Relaxed structures from a DFT study of an adatom of Ga on free-standing monolayer GaS

They can include metastable forms and reference structures, such as a clean host or a free molecule. Learned potentials proposed many of the starting structures, and made any amorphous part.

A slab (Ga73S72, charge -1), relaxed in rev-vdW-DF2:
145
Lattice="21.6599 0 0 -10.83 18.7581 0 0 0 21" pbc="T T F"
S 16.249 5.317 7.038
S 14.343 2.035 7.076
S 3.586 2.083 7.218
S 7.187 2.081 7.187
S 10.771 2.073 7.166
S 1.803 5.222 7.242
S 5.403 5.226 7.219
S 9.007 5.226 7.185
S 12.623 5.222 7.17
S -3.591 8.338 7.23
S 3.614 8.358 7.247
S 7.213 8.366 7.226
S 10.82 8.364 7.203
S 14.432 8.36 7.202
S -5.409 11.461 7.221
S -1.794 11.454 7.244
S 12.631 11.475 7.23
S -7.222 14.585 7.237
S -3.609 14.576 7.226
S 0.003 14.581 7.24
S -9.018 17.71 7.215
S -5.426 17.707 7.219
S -1.826 17.699 7.206
S 1.786 17.705 7.226
S 18.002 2.144 7.266
S -1.794 5.158 7.345
S 0.009 8.332 7.256
S 1.819 11.48 7.26
S 5.421 11.499 7.262
S 9.018 11.499 7.255
S 3.632 14.627 7.282
S 7.224 14.636 7.288
S 10.826 14.609 7.255
S 8.998 17.749 7.341
S 5.438 17.783 7.326
S -0.064 2.114 7.365
Ga 12.612 3.108 8.228
Ga 16.071 3.244 8.205
Ga 14.47 6.239 8.245
Ga 7.209 0.001 8.293
Ga 10.809 0.002 8.287
Ga 14.41 0.042 8.331
Ga 1.8 3.139 8.336
Ga 5.399 3.13 8.294
Ga 8.997 3.132 8.268
Ga 18.011 6.233 8.301
Ga 3.606 6.265 8.328
Ga 7.218 6.27 8.297
Ga 10.828 6.262 8.268
Ga -1.803 9.369 8.34
Ga 1.807 9.391 8.344
Ga 5.418 9.408 8.335
Ga 9.027 9.401 8.316
Ga 12.637 9.382 8.306
Ga 16.248 9.368 8.305
Ga -7.214 12.497 8.32
Ga -3.608 12.493 8.322
Ga 0 12.506 8.34
Ga 10.839 12.525 8.338
Ga -9.023 15.639 8.336
Ga -5.413 15.624 8.315
Ga -1.808 15.625 8.316
Ga 1.798 15.646 8.342
Ga -10.809 18.747 8.347
Ga -7.229 18.755 8.314
Ga 0.005 6.249 8.365
Ga 3.619 12.541 8.358
Ga 7.222 12.553 8.361
Ga 5.43 15.705 8.385
Ga 9.037 15.658 8.4
Ga 18.05 0.115 8.526
Ga 19.728 3.086 8.511
Ga 16.15 2.881 10.627
Ga 10.785 0.004 10.748
Ga 8.997 3.133 10.725
Ga 12.571 3.118 10.689
Ga 14.512 6.14 10.712
Ga 10.835 6.26 10.725
Ga 7.214 -0.001 10.752
Ga 14.335 0.025 10.808
Ga 1.914 3.147 10.784
Ga 5.438 3.13 10.752
Ga 0.024 6.248 10.817
Ga 18.025 6.16 10.768
Ga 3.624 6.271 10.788
Ga 7.23 6.271 10.756
Ga -1.809 9.341 10.799
Ga 12.662 9.335 10.764
Ga 16.252 9.335 10.764
Ga 1.812 9.396 10.804
Ga 5.425 9.41 10.794
Ga 9.034 9.396 10.776
Ga -7.202 12.474 10.779
Ga -3.607 12.478 10.782
Ga -0.005 12.495 10.799
Ga 10.863 12.49 10.797
Ga 3.624 12.555 10.817
Ga 7.226 12.559 10.822
Ga -8.999 15.617 10.803
Ga -5.401 15.614 10.773
Ga -1.808 15.62 10.776
Ga 1.792 15.639 10.8
Ga 5.454 15.76 10.842
Ga -10.781 18.699 10.782
Ga -7.201 18.746 10.777
Ga 17.54 0.772 10.872
Ga 9.086 15.633 10.861
Ga 19.84 3.037 11.029
S 7.221 2.085 11.844
S 10.765 2.093 11.819
S 16.267 5.019 11.801
S 9.031 5.216 11.825
S 12.631 5.201 11.782
S 10.834 8.328 11.849
S 14.462 8.256 11.824
S 9.051 17.731 11.792
S 0.168 2.058 11.865
S 3.682 2.075 11.879
S 14.271 2.109 11.862
S -1.781 5.236 11.906
S 1.847 5.218 11.905
S 5.438 5.216 11.852
S -3.621 8.276 11.856
S 0.018 8.344 11.9
S 7.23 8.347 11.866
S 3.627 8.354 11.884
S -5.405 11.423 11.867
S -1.81 11.437 11.882
S 12.665 11.416 11.87
S 1.815 11.483 11.894
S 5.424 11.488 11.9
S 9.037 11.472 11.882
S 10.892 14.544 11.919
S -7.189 14.558 11.871
S -3.605 14.567 11.869
S -0.015 14.578 11.884
S 3.624 14.645 11.894
S 7.234 14.634 11.93
S -8.961 17.692 11.904
S -5.396 17.702 11.857
S -1.833 17.709 11.853
S 1.712 17.712 11.885
S 5.343 17.845 11.919
S 18.597 1.924 12.636
Ga 20.311 0.498 13.962
